Relaxed structures from a DFT study of Cr on Mo's site in free-standing monolayer 2H-MoTe2

They can include metastable forms and reference structures, such as a clean host or a free molecule. Learned potentials proposed many of the starting structures, and made any amorphous part.

A slab (CrMo35Te72, charge +2, net moment 2 μB), relaxed in r2SCAN+rVV10:
108
Lattice="21.2375 0 0 -10.6187 18.3922 0 0 0 20" pbc="T T F"
Te 3.549 2.049 8.186
Te 7.084 2.046 8.204
Te 10.621 2.046 8.197
Te 14.16 2.045 8.205
Te 17.698 2.046 8.189
Te -1.769 5.124 8.188
Te 1.774 5.123 8.191
Te 5.314 5.112 8.205
Te 8.853 5.11 8.2
Te 12.39 5.11 8.204
Te 15.93 5.11 8.205
Te -3.54 8.177 8.204
Te 0.003 8.177 8.207
Te 3.544 8.178 8.2
Te 7.082 8.175 8.199
Te 10.622 8.174 8.202
Te 14.16 8.175 8.197
Te -5.307 11.238 8.202
Te -1.767 11.241 8.199
Te 1.771 11.241 8.201
Te 5.311 11.237 8.201
Te 8.851 11.239 8.206
Te 12.391 11.238 8.204
Te -7.069 14.299 8.192
Te -3.537 14.306 8.206
Te 0.002 14.305 8.199
Te 3.54 14.305 8.208
Te 7.07 14.297 8.188
Te 10.621 14.3 8.187
Te -8.862 17.38 8.244
Te -5.297 17.368 8.192
Te -1.765 17.372 8.201
Te 1.769 17.373 8.203
Te 5.298 17.365 8.186
Te 0.003 2.031 8.25
Te 8.861 17.376 8.254
Cr 0.007 0 10
Mo 3.581 0.021 10
Mo 7.083 -0.001 10
Mo 10.619 0.007 10
Mo 17.645 0.015 10
Mo 1.814 3.097 10
Mo 5.305 3.062 10
Mo 8.856 3.067 10
Mo 12.387 3.063 10
Mo 15.939 3.062 10
Mo 19.434 3.102 10
Mo -3.533 6.129 10
Mo 0 6.123 10
Mo 3.539 6.136 10
Mo 7.085 6.135 10
Mo 10.619 6.132 10
Mo 14.162 6.136 10
Mo -1.771 9.201 10.001
Mo 1.777 9.2 10
Mo 5.314 9.195 10
Mo 8.849 9.193 10
Mo 12.394 9.193 10
Mo 15.923 9.194 10
Mo -7.076 12.263 10
Mo -3.536 12.258 10
Mo 0 12.263 10
Mo 3.542 12.256 10
Mo 7.077 12.266 10
Mo 10.622 12.271 10
Mo -5.314 15.331 10
Mo -1.763 15.329 10
Mo 1.766 15.33 10
Mo 5.32 15.334 10
Mo 8.841 15.272 10
Mo 12.396 15.285 10
Mo 3.546 18.389 10
Te 0.004 2.031 11.749
Te 8.861 17.376 11.745
Te 3.549 2.049 11.813
Te 7.084 2.046 11.795
Te 10.621 2.046 11.802
Te 14.16 2.045 11.795
Te 17.697 2.046 11.812
Te -1.769 5.124 11.813
Te 1.775 5.123 11.809
Te 5.314 5.112 11.794
Te 8.852 5.11 11.8
Te 12.39 5.11 11.796
Te 15.93 5.11 11.796
Te -3.54 8.177 11.797
Te 0.003 8.177 11.794
Te 3.544 8.178 11.8
Te 7.082 8.175 11.801
Te 10.621 8.174 11.798
Te 14.159 8.174 11.804
Te -5.307 11.239 11.799
Te -1.768 11.241 11.802
Te 1.771 11.241 11.8
Te 5.311 11.237 11.8
Te 8.851 11.239 11.794
Te 12.391 11.238 11.796
Te -7.069 14.299 11.808
Te -3.537 14.306 11.794
Te 0.001 14.305 11.801
Te 3.541 14.305 11.792
Te 7.07 14.297 11.812
Te 10.621 14.3 11.813
Te -8.862 17.381 11.755
Te -5.297 17.369 11.807
Te -1.765 17.372 11.799
Te 1.769 17.373 11.797
Te 5.298 17.365 11.814

A slab (CrMo35Te72, charge +2, net moment 4 μB), relaxed in r2SCAN+rVV10:
108
Lattice="21.2375 0 0 -10.6187 18.3922 0 0 0 20" pbc="T T F"
Te 7.099 2.046 8.21
Te 10.625 2.048 8.198
Te 14.16 2.04 8.205
Te 17.701 2.031 8.184
Te 3.571 2.062 8.187
Te -1.762 5.116 8.178
Te 1.785 5.144 8.162
Te 5.321 5.125 8.212
Te 8.857 5.114 8.198
Te 12.393 5.111 8.209
Te 15.934 5.103 8.213
Te -3.543 8.172 8.207
Te 0.001 8.171 8.221
Te 3.547 8.182 8.2
Te 7.086 8.177 8.198
Te 10.623 8.178 8.21
Te 14.159 8.175 8.187
Te -5.313 11.238 8.207
Te -1.771 11.239 8.193
Te 1.763 11.238 8.202
Te 5.304 11.231 8.209
Te 8.847 11.243 8.208
Te 12.386 11.249 8.213
Te -7.072 14.31 8.181
Te -3.543 14.308 8.22
Te -0.005 14.3 8.201
Te 3.527 14.297 8.214
Te 7.045 14.278 8.184
Te 10.608 14.313 8.181
Te 8.788 17.334 8.23
Te -5.272 17.367 8.162
Te -1.76 17.373 8.199
Te 1.761 17.37 8.209
Te 5.269 17.354 8.181
Te 0.027 2.023 8.292
Te -8.857 17.406 8.291
Mo 3.676 0.032 9.999
Mo 10.615 0.012 10.003
Mo 17.604 -0.002 10.002
Mo 15.946 3.042 10.001
Mo 5.324 3.073 10.001
Mo 8.868 3.075 10.002
Mo 12.394 3.058 10.002
Mo 19.412 3.114 9.999
Mo 1.866 3.169 9.999
Mo -3.516 6.119 10
Mo 0.011 6.094 10
Mo 3.53 6.143 10.002
Mo 7.098 6.143 10.003
Mo 10.617 6.13 10.003
Mo 14.166 6.147 10.001
Mo -1.78 9.207 10.001
Mo 1.784 9.201 10.003
Mo 5.318 9.188 10.004
Mo 8.844 9.203 10.004
Mo 12.407 9.195 10.002
Mo 15.91 9.186 10.001
Mo -3.535 12.248 10.001
Mo -7.078 12.286 10
Mo -0.009 12.257 10.003
Mo 3.531 12.25 10.005
Mo 7.073 12.265 10.005
Mo 10.609 12.292 10.002
Mo 8.807 15.246 10.002
Mo -1.76 15.336 10.002
Mo 1.756 15.324 10.004
Mo 5.311 15.33 10.005
Mo 12.394 15.256 9.999
Mo -5.335 15.356 9.999
Cr 10.487 18.315 9.998
Mo -3.533 18.378 10.001
Mo 3.544 18.386 10.003
Te 0.027 2.023 11.704
Te -8.857 17.406 11.705
Te 7.098 2.045 11.792
Te 10.624 2.049 11.807
Te 14.161 2.042 11.8
Te 17.703 2.032 11.817
Te 3.569 2.061 11.811
Te -1.762 5.115 11.821
Te 1.783 5.142 11.838
Te 5.32 5.123 11.792
Te 8.857 5.113 11.807
Te 12.394 5.111 11.795
Te 15.935 5.103 11.788
Te -3.543 8.171 11.794
Te 0 8.169 11.782
Te 3.546 8.18 11.806
Te 7.086 8.176 11.809
Te 10.624 8.178 11.795
Te 14.16 8.175 11.815
Te -5.314 11.239 11.794
Te -1.773 11.238 11.81
Te 1.761 11.237 11.806
Te 5.304 11.231 11.801
Te 8.849 11.243 11.799
Te 12.387 11.249 11.789
Te -7.072 14.311 11.818
Te -3.545 14.308 11.782
Te -0.007 14.3 11.805
Te 3.527 14.298 11.796
Te 7.047 14.279 11.824
Te 10.611 14.315 11.821
Te 8.791 17.336 11.772
Te -5.274 17.367 11.837
Te -1.761 17.373 11.805
Te 1.76 17.371 11.798
Te 5.27 17.356 11.826

A slab (CrMo35Te72), relaxed in r2SCAN+rVV10:
108
Lattice="21.2375 0 0 -10.6187 18.3922 0 0 0 20" pbc="T T F"
Te 3.544 2.045 8.199
Te 7.082 2.044 8.206
Te 10.622 2.046 8.203
Te 14.16 2.042 8.208
Te 17.696 2.045 8.202
Te -1.768 5.121 8.19
Te 1.771 5.119 8.19
Te 5.309 5.111 8.207
Te 8.851 5.111 8.205
Te 12.391 5.11 8.206
Te 15.932 5.111 8.208
Te -3.54 8.177 8.204
Te 0.001 8.175 8.21
Te 3.541 8.176 8.205
Te 7.08 8.175 8.203
Te 10.619 8.176 8.206
Te 14.158 8.175 8.202
Te -5.307 11.238 8.204
Te -1.768 11.241 8.202
Te 1.767 11.24 8.203
Te 5.305 11.237 8.206
Te 8.844 11.241 8.208
Te 12.39 11.24 8.207
Te -7.067 14.298 8.191
Te -3.537 14.306 8.209
Te 0 14.305 8.204
Te 3.536 14.304 8.212
Te 7.065 14.297 8.194
Te 10.618 14.299 8.202
Te -5.296 17.365 8.191
Te -1.765 17.373 8.205
Te 1.769 17.371 8.206
Te 5.298 17.364 8.194
Te 0.002 2.023 8.255
Te -8.862 17.376 8.252
Te 8.863 17.376 8.255
Mo 3.588 0.006 9.999
Mo 10.62 0.005 10
Mo 17.65 0.006 10.002
Mo 1.802 3.103 10
Mo 5.309 3.064 9.999
Mo 8.853 3.066 9.999
Mo 12.39 3.065 10
Mo 15.931 3.066 10.001
Mo 19.44 3.105 10
Mo -3.53 6.135 9.999
Mo 0.002 6.122 9.999
Mo 3.533 6.133 9.999
Mo 7.08 6.135 9.999
Mo 10.62 6.132 9.999
Mo 14.16 6.135 9.999
Mo -1.772 9.201 9.999
Mo 1.773 9.2 10
Mo 5.312 9.194 10
Mo 8.846 9.196 10
Mo 12.392 9.196 9.999
Mo 15.926 9.195 9.999
Mo -7.073 12.265 9.999
Mo -3.536 12.258 9.999
Mo -0.001 12.262 10
Mo 3.535 12.256 10.001
Mo 7.07 12.264 10.002
Mo 10.618 12.26 10
Mo -5.313 15.33 9.999
Mo -1.765 15.331 10
Mo 1.764 15.329 10.001
Mo 5.312 15.329 10.002
Mo 8.83 15.279 10.002
Mo 12.409 15.28 10
Cr -10.618 18.388 10.003
Mo -3.538 18.388 9.999
Mo 3.541 18.386 10.002
Te 0.002 2.025 11.746
Te -8.86 17.376 11.749
Te 8.863 17.377 11.75
Te 3.545 2.045 11.8
Te 7.082 2.044 11.791
Te 10.621 2.047 11.796
Te 14.16 2.043 11.793
Te 17.696 2.046 11.8
Te -1.767 5.122 11.808
Te 1.771 5.12 11.808
Te 5.309 5.111 11.79
Te 8.85 5.111 11.793
Te 12.391 5.11 11.793
Te 15.932 5.113 11.791
Te -3.54 8.178 11.793
Te 0 8.175 11.788
Te 3.54 8.175 11.794
Te 7.08 8.174 11.797
Te 10.619 8.176 11.793
Te 14.159 8.175 11.796
Te -5.307 11.238 11.793
Te -1.769 11.241 11.796
Te 1.766 11.239 11.797
Te 5.305 11.236 11.796
Te 8.845 11.24 11.793
Te 12.391 11.24 11.792
Te -7.066 14.298 11.808
Te -3.537 14.306 11.789
Te -0.002 14.305 11.797
Te 3.536 14.304 11.792
Te 7.066 14.297 11.81
Te 10.62 14.299 11.8
Te -5.296 17.365 11.807
Te -1.766 17.373 11.795
Te 1.767 17.372 11.796
Te 5.298 17.364 11.81

A slab (CrMo35Te72, net moment 2 μB), relaxed in r2SCAN+rVV10:
108
Lattice="21.2375 0 0 -10.6187 18.3922 0 0 0 20" pbc="T T F"
Te 7.09 2.041 8.211
Te 10.624 2.045 8.205
Te 14.154 2.042 8.206
Te 17.691 2.035 8.198
Te 3.557 2.054 8.203
Te -1.764 5.112 8.192
Te 1.776 5.143 8.161
Te 5.312 5.12 8.211
Te 8.853 5.111 8.209
Te 12.392 5.111 8.208
Te 15.935 5.107 8.215
Te -3.541 8.176 8.203
Te -0.002 8.171 8.219
Te 3.542 8.18 8.208
Te 7.082 8.178 8.206
Te 10.622 8.177 8.208
Te 14.159 8.175 8.204
Te -5.309 11.238 8.203
Te -1.771 11.239 8.204
Te 1.765 11.239 8.206
Te 5.302 11.235 8.207
Te 8.845 11.237 8.206
Te 12.39 11.247 8.216
Te -7.074 14.309 8.191
Te -3.543 14.305 8.218
Te -0.002 14.301 8.205
Te 3.529 14.299 8.208
Te 7.059 14.288 8.205
Te 10.607 14.304 8.198
Te 8.806 17.346 8.192
Te -5.277 17.358 8.16
Te -1.763 17.37 8.207
Te 1.762 17.366 8.206
Te 5.285 17.362 8.205
Te 0.022 2.005 8.298
Te -8.871 17.409 8.297
Mo 3.675 0.011 9.999
Mo 10.62 0.003 10.002
Mo 14.143 -0.001 10.002
Mo 5.321 3.073 10.001
Mo 8.858 3.064 10.002
Mo 12.39 3.067 10.002
Mo 15.927 3.051 10.001
Mo 19.418 3.1 9.999
Mo 1.846 3.178 9.999
Mo -3.522 6.138 10.001
Mo 0.016 6.106 10
Mo 3.524 6.135 10.002
Mo 7.082 6.139 10.003
Mo 10.622 6.133 10.002
Mo 14.16 6.135 10.001
Mo -5.31 9.196 10.001
Mo -1.78 9.199 10.001
Mo 1.774 9.201 10.003
Mo 5.312 9.196 10.004
Mo 8.851 9.197 10.003
Mo 12.393 9.196 10.002
Mo 7.07 12.249 10.003
Mo -7.064 12.274 10
Mo -3.542 12.251 10.001
Mo -0.004 12.259 10.003
Mo 3.532 12.257 10.004
Mo 10.606 12.268 10.001
Mo -1.763 15.328 10.001
Mo 1.762 15.323 10.003
Mo 5.296 15.32 10.003
Mo 8.826 15.302 10.001
Mo 12.394 15.267 9.999
Mo -5.323 15.353 9.999
Cr 10.451 18.295 9.999
Mo -3.543 18.376 10
Mo 7.046 18.387 10.001
Te 0.022 2.006 11.701
Te -8.871 17.409 11.7
Te 7.089 2.04 11.791
Te 10.623 2.045 11.799
Te 14.155 2.042 11.798
Te 17.693 2.036 11.803
Te 3.556 2.053 11.796
Te -1.764 5.111 11.808
Te 1.775 5.142 11.84
Te 5.311 5.119 11.792
Te 8.853 5.111 11.795
Te 12.393 5.111 11.796
Te 15.936 5.107 11.787
Te -3.541 8.176 11.799
Te -0.003 8.17 11.784
Te 3.542 8.179 11.797
Te 7.083 8.178 11.8
Te 10.623 8.177 11.797
Te 14.16 8.176 11.798
Te -5.309 11.238 11.799
Te -1.772 11.238 11.799
Te 1.764 11.239 11.801
Te 5.302 11.235 11.8
Te 8.846 11.238 11.799
Te 12.391 11.248 11.786
Te -7.074 14.31 11.808
Te -3.545 14.305 11.783
Te -0.004 14.301 11.8
Te 3.529 14.299 11.799
Te 7.061 14.29 11.8
Te 10.609 14.306 11.802
Te 8.809 17.348 11.808
Te -5.278 17.358 11.839
Te -1.764 17.37 11.796
Te 1.762 17.367 11.799
Te 5.287 17.364 11.799

A slab (CrMo35Te72, net moment 4 μB), relaxed in r2SCAN+rVV10:
108
Lattice="21.2375 0 0 -10.6187 18.3922 0 0 0 20" pbc="T T F"
Te -1.767 5.153 8.148
Te 3.545 2.037 8.216
Te 7.083 2.043 8.212
Te 10.62 2.047 8.196
Te 14.159 2.043 8.212
Te 17.698 2.031 8.225
Te 1.768 5.146 8.155
Te 5.303 5.118 8.207
Te 8.848 5.111 8.209
Te 12.392 5.111 8.21
Te 15.937 5.119 8.205
Te -3.543 8.183 8.207
Te 0.001 8.175 8.22
Te 3.543 8.18 8.206
Te 7.082 8.177 8.204
Te 10.62 8.175 8.201
Te 14.158 8.177 8.203
Te -5.303 11.236 8.196
Te -1.766 11.241 8.201
Te 1.767 11.24 8.201
Te 5.303 11.234 8.197
Te 8.847 11.24 8.211
Te 12.392 11.241 8.213
Te -7.064 14.294 8.201
Te -3.534 14.3 8.215
Te 0 14.3 8.198
Te 3.533 14.297 8.212
Te 7.065 14.292 8.205
Te 10.62 14.301 8.189
Te -5.26 17.35 8.161
Te 5.257 17.346 8.16
Te -8.808 17.365 8.247
Te -1.759 17.369 8.206
Te 1.76 17.369 8.207
Te 8.8 17.358 8.236
Te -0.002 1.999 8.333
Mo 10.619 0.012 10
Mo 5.314 3.077 10
Mo 8.859 3.062 10
Mo 12.382 3.06 10
Mo 15.925 3.081 10
Mo -1.826 3.22 10
Mo 1.834 3.201 10
Mo -3.518 6.136 10
Mo -0.001 6.106 10
Mo 3.519 6.136 10
Mo 7.074 6.137 10
Mo 10.62 6.137 10
Mo 14.168 6.138 10
Mo -5.314 9.203 10
Mo -1.776 9.206 10
Mo 1.779 9.204 10
Mo 5.313 9.2 10
Mo 8.853 9.192 10
Mo 12.387 9.191 10
Mo -3.538 12.249 10
Mo 3.538 12.248 10
Mo 7.059 12.25 10
Mo -7.056 12.255 10
Mo 0 12.263 10
Mo 10.618 12.274 10
Mo -5.305 15.346 10
Mo -1.756 15.324 10
Mo 1.757 15.321 10
Mo 5.3 15.343 10
Mo 8.846 15.271 10
Mo 12.396 15.268 10
Cr 10.605 18.204 10
Mo -6.941 18.37 10
Mo -3.539 18.375 10
Mo 3.542 18.375 10
Mo 6.944 18.352 10
Te -0.002 1.999 11.668
Te 3.546 2.037 11.784
Te 7.084 2.043 11.788
Te 10.62 2.047 11.803
Te 14.158 2.043 11.788
Te 17.698 2.031 11.776
Te 1.768 5.146 11.845
Te 5.303 5.118 11.793
Te 8.849 5.111 11.79
Te 12.392 5.111 11.789
Te 15.937 5.119 11.794
Te -3.543 8.183 11.793
Te 0.001 8.175 11.78
Te 3.543 8.18 11.794
Te 7.082 8.177 11.796
Te 10.62 8.175 11.798
Te 14.158 8.177 11.796
Te -5.302 11.236 11.803
Te -1.766 11.241 11.799
Te 1.767 11.24 11.798
Te 5.303 11.234 11.802
Te 8.847 11.24 11.789
Te 12.393 11.241 11.787
Te -7.064 14.294 11.799
Te -3.533 14.299 11.785
Te 0 14.3 11.802
Te 3.532 14.297 11.787
Te 7.065 14.292 11.795
Te 10.62 14.301 11.812
Te -5.26 17.35 11.839
Te 5.257 17.346 11.84
Te -8.808 17.365 11.754
Te -1.759 17.369 11.793
Te 1.76 17.369 11.792
Te 8.8 17.358 11.765
Te -1.767 5.154 11.852

A slab (CrMo35Te72, charge +1, net moment 1 μB), relaxed in r2SCAN+rVV10:
108
Lattice="21.2375 0 0 -10.6187 18.3922 0 0 0 20" pbc="T T F"
Te 3.551 2.048 8.192
Te 7.088 2.045 8.204
Te 10.622 2.045 8.199
Te 14.163 2.043 8.204
Te 17.705 2.04 8.201
Te -1.766 5.127 8.181
Te 1.774 5.122 8.189
Te 5.311 5.11 8.208
Te 8.853 5.111 8.202
Te 12.394 5.108 8.208
Te 15.934 5.107 8.206
Te -3.539 8.175 8.206
Te 0.002 8.175 8.209
Te 3.544 8.177 8.2
Te 7.083 8.173 8.202
Te 10.62 8.172 8.202
Te 14.159 8.175 8.199
Te -5.308 11.238 8.203
Te -1.768 11.242 8.2
Te 1.771 11.239 8.204
Te 5.308 11.234 8.201
Te 8.849 11.238 8.208
Te 12.393 11.234 8.205
Te -7.074 14.302 8.199
Te -3.536 14.305 8.206
Te -0.001 14.303 8.2
Te 3.538 14.304 8.209
Te 7.069 14.294 8.193
Te 10.621 14.291 8.191
Te -8.87 17.384 8.239
Te -5.302 17.369 8.198
Te -1.766 17.373 8.203
Te 1.772 17.372 8.208
Te 5.295 17.359 8.182
Te 0.005 2.031 8.26
Te 8.861 17.372 8.258
Mo 3.567 0.015 10.001
Mo 7.082 0.001 10
Mo 10.62 0.008 10
Mo -1.797 3.12 10.001
Mo 1.819 3.104 10
Mo 5.313 3.058 10
Mo 8.857 3.068 9.999
Mo 12.392 3.057 10
Mo 15.937 3.06 10
Mo -3.525 6.124 10
Mo -0.002 6.118 9.999
Mo 3.534 6.138 9.999
Mo 7.083 6.132 9.999
Mo 10.621 6.13 9.999
Mo 14.168 6.136 10
Mo -1.77 9.203 9.999
Mo 1.777 9.196 9.999
Mo 5.314 9.193 10
Mo 8.851 9.193 10
Mo 12.39 9.19 10
Mo 15.924 9.193 9.999
Mo -7.077 12.261 10
Mo -3.537 12.258 10
Mo 0 12.262 10
Mo 3.544 12.257 10
Mo 7.069 12.258 10
Mo 10.625 12.262 10
Mo -5.309 15.329 10
Mo -1.764 15.329 10
Mo 1.763 15.324 10
Mo 5.315 15.336 10
Mo 8.846 15.268 10
Mo 12.385 15.297 10.001
Cr -10.608 18.382 10.003
Mo 3.555 18.389 10
Mo 7.021 18.387 10.001
Te 0.006 2.033 11.742
Te 8.859 17.37 11.746
Te 3.551 2.049 11.808
Te 7.088 2.045 11.795
Te 10.622 2.045 11.8
Te 14.163 2.043 11.796
Te 17.705 2.04 11.801
Te -1.766 5.128 11.819
Te 1.774 5.123 11.81
Te 5.311 5.11 11.79
Te 8.853 5.11 11.797
Te 12.394 5.108 11.791
Te 15.934 5.108 11.794
Te -3.539 8.175 11.793
Te 0.002 8.175 11.789
Te 3.544 8.177 11.798
Te 7.083 8.172 11.798
Te 10.62 8.172 11.797
Te 14.159 8.174 11.8
Te -5.307 11.238 11.796
Te -1.768 11.242 11.799
Te 1.771 11.239 11.796
Te 5.308 11.234 11.799
Te 8.849 11.237 11.792
Te 12.393 11.234 11.795
Te -7.073 14.302 11.801
Te -3.536 14.305 11.793
Te -0.001 14.303 11.8
Te 3.538 14.304 11.791
Te 7.07 14.293 11.806
Te 10.62 14.291 11.81
Te -8.869 17.383 11.765
Te -5.3 17.369 11.802
Te -1.766 17.373 11.796
Te 1.771 17.372 11.792
Te 5.294 17.359 11.819

A slab (CrMo35Te72, charge +1, net moment 3 μB), relaxed in r2SCAN+rVV10:
108
Lattice="21.2375 0 0 -10.6187 18.3922 0 0 0 20" pbc="T T F"
Te 3.544 2.032 8.195
Te 7.081 2.043 8.205
Te 10.615 2.048 8.2
Te 14.146 2.044 8.207
Te 17.673 2.059 8.191
Te -1.778 5.139 8.165
Te 1.763 5.109 8.189
Te 5.304 5.108 8.21
Te 8.845 5.112 8.202
Te 12.382 5.115 8.204
Te 15.922 5.122 8.209
Te -3.544 8.182 8.204
Te 0.003 8.171 8.216
Te 3.541 8.173 8.2
Te 7.077 8.177 8.201
Te 10.616 8.18 8.205
Te 14.154 8.179 8.197
Te -5.3 11.236 8.201
Te -1.762 11.238 8.198
Te 1.772 11.24 8.2
Te 5.313 11.241 8.203
Te 8.848 11.248 8.208
Te 12.39 11.242 8.206
Te -7.053 14.286 8.192
Te -3.528 14.3 8.207
Te 0.007 14.302 8.201
Te 3.546 14.306 8.215
Te 7.075 14.312 8.188
Te 10.632 14.311 8.195
Te -8.798 17.342 8.196
Te -5.278 17.361 8.194
Te -1.76 17.367 8.199
Te 1.763 17.373 8.203
Te 5.28 17.365 8.164
Te -0.024 2.005 8.293
Te 8.872 17.413 8.296
Mo 10.614 0.006 9.999
Mo 17.57 0.031 10
Mo 1.815 3.096 10
Mo 5.303 3.056 10
Mo 8.848 3.067 9.999
Mo 12.379 3.069 9.999
Mo 15.916 3.073 10
Mo 19.38 3.16 10
Mo -3.527 6.138 10
Mo -0.014 6.106 10
Mo 3.523 6.131 10
Mo 7.079 6.136 9.999
Mo 10.611 6.135 9.999
Mo 14.15 6.143 9.999
Mo -1.774 9.202 9.999
Mo 1.783 9.201 10
Mo 5.309 9.196 10
Mo 8.843 9.201 10
Mo 12.393 9.198 9.999
Mo 15.919 9.198 9.999
Mo -7.068 12.256 9.999
Mo -3.527 12.253 9.999
Mo 0.003 12.26 9.999
Mo 3.542 12.252 10
Mo 7.076 12.278 10
Mo 10.623 12.275 10
Mo -8.812 15.288 10
Mo -5.304 15.325 10
Mo -1.757 15.326 9.999
Mo 1.768 15.331 10
Mo 8.843 15.271 10
Mo 5.325 15.353 10
Cr -10.449 18.297 10.001
Mo -7.029 18.383 10
Mo -3.522 18.388 9.999
Mo 3.541 18.381 10
Te -0.024 2.005 11.708
Te 8.872 17.413 11.705
Te 3.544 2.032 11.805
Te 7.081 2.043 11.794
Te 10.614 2.048 11.799
Te 14.145 2.044 11.792
Te 17.673 2.06 11.809
Te -1.778 5.139 11.835
Te 1.763 5.109 11.81
Te 5.304 5.108 11.789
Te 8.845 5.111 11.797
Te 12.382 5.115 11.795
Te 15.922 5.122 11.79
Te -3.544 8.182 11.795
Te 0.003 8.171 11.783
Te 3.541 8.173 11.799
Te 7.077 8.177 11.798
Te 10.616 8.18 11.794
Te 14.154 8.179 11.802
Te -5.3 11.236 11.797
Te -1.762 11.238 11.801
Te 1.772 11.24 11.799
Te 5.313 11.241 11.796
Te 8.849 11.248 11.791
Te 12.39 11.242 11.793
Te -7.053 14.286 11.807
Te -3.528 14.3 11.791
Te 0.007 14.302 11.798
Te 3.546 14.306 11.785
Te 7.075 14.312 11.812
Te 10.633 14.31 11.805
Te -8.797 17.342 11.804
Te -5.278 17.361 11.805
Te -1.76 17.367 11.8
Te 1.763 17.373 11.796
Te 5.28 17.365 11.836

A slab (CrMo35Te72, charge +1, net moment 5 μB), relaxed in r2SCAN+rVV10:
108
Lattice="21.2375 0 0 -10.6187 18.3922 0 0 0 20" pbc="T T F"
Te -1.768 5.155 8.147
Te -7.041 14.283 8.147
Te 7.092 2.044 8.209
Te 10.624 2.05 8.197
Te 14.162 2.045 8.213
Te 17.706 2.033 8.223
Te 3.561 2.058 8.189
Te 1.775 5.145 8.162
Te 5.313 5.124 8.21
Te 8.854 5.114 8.209
Te 12.393 5.111 8.209
Te 15.936 5.118 8.205
Te -3.541 8.181 8.207
Te 0.006 8.176 8.224
Te 3.547 8.182 8.208
Te 7.085 8.177 8.201
Te 10.621 8.179 8.209
Te 14.158 8.174 8.197
Te -5.305 11.235 8.204
Te -1.764 11.242 8.199
Te 1.768 11.24 8.205
Te 5.305 11.229 8.213
Te 8.85 11.242 8.215
Te 12.397 11.242 8.204
Te -3.535 14.308 8.218
Te 0.001 14.301 8.201
Te 3.527 14.297 8.222
Te 7.032 14.271 8.176
Te 10.614 14.317 8.217
Te 5.254 17.346 8.173
Te 8.762 17.323 8.223
Te -5.272 17.359 8.157
Te -1.758 17.374 8.201
Te 1.759 17.372 8.209
Te 0.004 2.03 8.304
Te -8.844 17.376 8.291
Mo 3.684 0.024 9.993
Mo 10.618 0.015 10.002
Mo 5.317 3.074 9.998
Mo 8.863 3.064 10.001
Mo 12.385 3.062 10.003
Mo 15.934 3.08 10.002
Mo -1.81 3.216 9.999
Mo 1.86 3.177 9.997
Mo -3.517 6.129 10.001
Mo -0.001 6.099 10.001
Mo 3.524 6.137 10.003
Mo 7.083 6.143 10.004
Mo 10.624 6.135 10.003
Mo 14.167 6.139 10.001
Mo -1.776 9.207 10.002
Mo 1.784 9.206 10.006
Mo 5.322 9.189 10.008
Mo 8.845 9.196 10.005
Mo 12.399 9.2 10.001
Mo 15.919 9.192 9.999
Mo 3.533 12.248 10.009
Mo -7.07 12.282 9.997
Mo -3.533 12.251 9.998
Mo -0.001 12.262 10.004
Mo 7.068 12.269 10.008
Mo 10.633 12.264 10.002
Mo -8.748 15.221 9.995
Mo 8.765 15.239 10.003
Mo -5.337 15.343 9.994
Mo -1.754 15.336 10
Mo 1.755 15.329 10.006
Mo 5.314 15.331 10.008
Cr 10.502 18.301 9.996
Mo -3.54 18.374 9.996
Mo 3.54 18.379 10.005
Mo 6.954 18.357 10.003
Te 0.006 2.028 11.689
Te -8.842 17.377 11.696
Te 7.089 2.041 11.787
Te 14.162 2.048 11.793
Te 17.708 2.035 11.78
Te 3.559 2.054 11.802
Te 10.622 2.05 11.807
Te 1.774 5.14 11.838
Te 5.312 5.119 11.793
Te 8.854 5.111 11.796
Te 12.394 5.112 11.795
Te 15.937 5.119 11.797
Te -3.542 8.181 11.794
Te 0.003 8.173 11.782
Te 3.546 8.178 11.803
Te 7.087 8.174 11.81
Te 10.624 8.178 11.797
Te 14.159 8.175 11.803
Te -5.306 11.236 11.792
Te -1.769 11.242 11.804
Te 1.764 11.239 11.809
Te 5.306 11.229 11.804
Te 8.855 11.242 11.795
Te 12.401 11.244 11.795
Te -7.04 14.285 11.843
Te -3.539 14.309 11.777
Te -0.005 14.303 11.806
Te 3.526 14.299 11.794
Te 7.036 14.273 11.836
Te 10.62 14.319 11.783
Te 5.255 17.349 11.838
Te 8.768 17.326 11.779
Te -5.275 17.359 11.831
Te -1.763 17.375 11.798
Te 1.757 17.374 11.8
Te -1.769 5.154 11.853
